Relaxed surfaces of RuAgMn2 (P4/mmm)

Miller indices refer to the conventional cell with roughly a = 2.9 Å, c = 7.4 Å. A slab's termination, or an adsorbate's site, needn't be the most stable one. Unless it was free, the lattice is the bulk crystal's, which may come from another functional.

A (001) slab with OH added as an adsorbate (Ag16HMn32ORu16), relaxed in RPBE with the first 32 atoms held:
66
Lattice="8.0361 0 0 0 8.0361 0 0 0 27.4456" pbc="T T F"
Ag 0 0 5.969
Ag 4.018 0 5.969
Ag 2.009 2.009 5.969
Ag 6.027 2.009 5.969
Ag 0 4.018 5.969
Ag 4.018 4.018 5.969
Ag 2.009 6.027 5.969
Ag 6.027 6.027 5.969
Mn 2.009 0 8.039
Mn 6.027 0 8.039
Mn 0 2.009 8.039
Mn 4.018 2.009 8.039
Mn 2.009 4.018 8.039
Mn 6.027 4.018 8.039
Mn 0 6.027 8.039
Mn 4.018 6.027 8.039
Ru 0 0 9.737
Ru 4.018 0 9.737
Ru 2.009 2.009 9.737
Ru 6.027 2.009 9.737
Ru 0 4.018 9.737
Ru 4.018 4.018 9.737
Ru 2.009 6.027 9.737
Ru 6.027 6.027 9.737
Mn 2.009 0 11.432
Mn 6.027 0 11.432
Mn 0 2.009 11.432
Mn 4.018 2.009 11.432
Mn 2.009 4.018 11.432
Mn 6.027 4.018 11.432
Mn 0 6.027 11.432
Mn 4.018 6.027 11.432
Ag 4.021 0.003 13.508
Ag 2.015 2.015 13.509
Ag 6.023 2.007 13.509
Ag 0.003 4.021 13.508
Ag 4.017 4.017 13.516
Ag 2.007 6.023 13.509
Ag 6.028 6.028 13.515
Ag 8.031 8.031 13.509
Mn 2.01 0.001 15.538
Mn 0.001 2.01 15.538
Mn 6.011 0.001 15.617
Mn 4.035 2.012 15.624
Mn 2.012 4.035 15.624
Mn 6.031 4.014 15.573
Mn 0.001 6.011 15.617
Mn 4.014 6.031 15.573
Ru 0.022 0.022 17.265
Ru 1.979 1.979 17.272
Ru 6.089 2.014 17.302
Ru 4.035 4.035 17.285
Ru 8.03 3.968 17.295
Ru 6.015 6.015 17.283
Ru 2.014 6.089 17.302
Ru 3.968 8.031 17.295
Mn 4.041 2.022 18.856
Mn 2.022 4.042 18.856
Mn 6.029 4.018 18.934
Mn 4.018 6.029 18.933
Mn 8.022 6.004 18.871
Mn 6.004 8.022 18.872
Mn 1.983 0.033 19.098
Mn 0.033 1.983 19.098
O 0.998 0.998 20.587
H 1.547 1.548 21.169

A (001) slab with OH added as an adsorbate (Ag16HMn32ORu16), relaxed in RPBE with the first 32 atoms held:
66
Lattice="8.0361 0 0 0 8.0361 0 0 0 27.4456" pbc="T T F"
Ag 0 0 5.969
Ag 4.018 0 5.969
Ag 2.009 2.009 5.969
Ag 6.027 2.009 5.969
Ag 0 4.018 5.969
Ag 4.018 4.018 5.969
Ag 2.009 6.027 5.969
Ag 6.027 6.027 5.969
Mn 2.009 0 8.039
Mn 6.027 0 8.039
Mn 0 2.009 8.039
Mn 4.018 2.009 8.039
Mn 2.009 4.018 8.039
Mn 6.027 4.018 8.039
Mn 0 6.027 8.039
Mn 4.018 6.027 8.039
Ru 0 0 9.737
Ru 4.018 0 9.737
Ru 2.009 2.009 9.737
Ru 6.027 2.009 9.737
Ru 0 4.018 9.737
Ru 4.018 4.018 9.737
Ru 2.009 6.027 9.737
Ru 6.027 6.027 9.737
Mn 2.009 0 11.432
Mn 6.027 0 11.432
Mn 0 2.009 11.432
Mn 4.018 2.009 11.432
Mn 2.009 4.018 11.432
Mn 6.027 4.018 11.432
Mn 0 6.027 11.432
Mn 4.018 6.027 11.432
Ag 0 0 13.531
Ag 4.018 0 13.493
Ag 2.01 2.01 13.508
Ag 6.026 2.01 13.508
Ag 0 4.018 13.493
Ag 4.018 4.018 13.52
Ag 2.01 6.026 13.508
Ag 6.026 6.026 13.508
Mn 2.059 0 15.577
Mn 5.977 0 15.577
Mn 4.018 2 15.6
Mn 0 2.059 15.577
Mn 2 4.018 15.6
Mn 6.036 4.018 15.6
Mn 0 5.977 15.577
Mn 4.018 6.036 15.6
Ru 0 0 17.146
Ru 2.001 2.001 17.286
Ru 6.036 2.001 17.286
Ru 4.018 4.018 17.297
Ru 2.001 6.036 17.286
Ru 6.036 6.036 17.286
Ru 4.018 0 17.352
Ru 0 4.018 17.352
Mn 4.018 2.027 18.928
Mn 2.027 4.018 18.928
Mn 6.009 4.018 18.928
Mn 4.018 6.009 18.928
Mn 1.959 0 18.965
Mn 6.077 0 18.965
Mn 0 1.959 18.965
Mn 0 6.077 18.965
O 0 0 20.161
H 0 0 21.137

A (001) slab with N2 added as an adsorbate (Ag16Mn32N2Ru16, net moment 1.1 μB), relaxed in RPBE with the first 32 atoms held:
66
Lattice="8.0361 0 0 0 8.0361 0 0 0 27.4456" pbc="T T F"
Ag 0 0 5.969
Ag 4.018 0 5.969
Ag 2.009 2.009 5.969
Ag 6.027 2.009 5.969
Ag 0 4.018 5.969
Ag 4.018 4.018 5.969
Ag 2.009 6.027 5.969
Ag 6.027 6.027 5.969
Mn 2.009 0 8.039
Mn 6.027 0 8.039
Mn 0 2.009 8.039
Mn 4.018 2.009 8.039
Mn 2.009 4.018 8.039
Mn 6.027 4.018 8.039
Mn 0 6.027 8.039
Mn 4.018 6.027 8.039
Ru 0 0 9.737
Ru 4.018 0 9.737
Ru 2.009 2.009 9.737
Ru 6.027 2.009 9.737
Ru 0 4.018 9.737
Ru 4.018 4.018 9.737
Ru 2.009 6.027 9.737
Ru 6.027 6.027 9.737
Mn 2.009 0 11.432
Mn 6.027 0 11.432
Mn 0 2.009 11.432
Mn 4.018 2.009 11.432
Mn 2.009 4.018 11.432
Mn 6.027 4.018 11.432
Mn 0 6.027 11.432
Mn 4.018 6.027 11.432
Ag 0 0 13.507
Ag 4.018 0 13.495
Ag 2.013 2.011 13.506
Ag 6.023 2.011 13.506
Ag 0 4.018 13.496
Ag 4.018 4.018 13.515
Ag 2.013 6.025 13.506
Ag 6.023 6.025 13.506
Mn 2.049 0 15.569
Mn 5.988 0 15.569
Mn 0 2.036 15.551
Mn 4.018 1.999 15.6
Mn 2.018 4.018 15.596
Mn 6.019 4.018 15.596
Mn 0 6.001 15.551
Mn 4.018 6.037 15.6
Ru 0 0 17.178
Ru 1.988 1.988 17.294
Ru 6.048 1.988 17.294
Ru 0 4.018 17.291
Ru 4.018 4.018 17.299
Ru 1.988 6.048 17.294
Ru 6.048 6.048 17.294
Ru 4.018 0 17.355
Mn 4.018 2.023 18.923
Mn 1.989 4.018 18.909
Mn 6.047 4.018 18.909
Mn 4.018 6.013 18.923
Mn 1.923 0 18.982
Mn 6.114 0 18.982
Mn 0 1.991 18.954
Mn 0 6.045 18.954
N 0 0.628 20.238
N 0 7.406 20.243
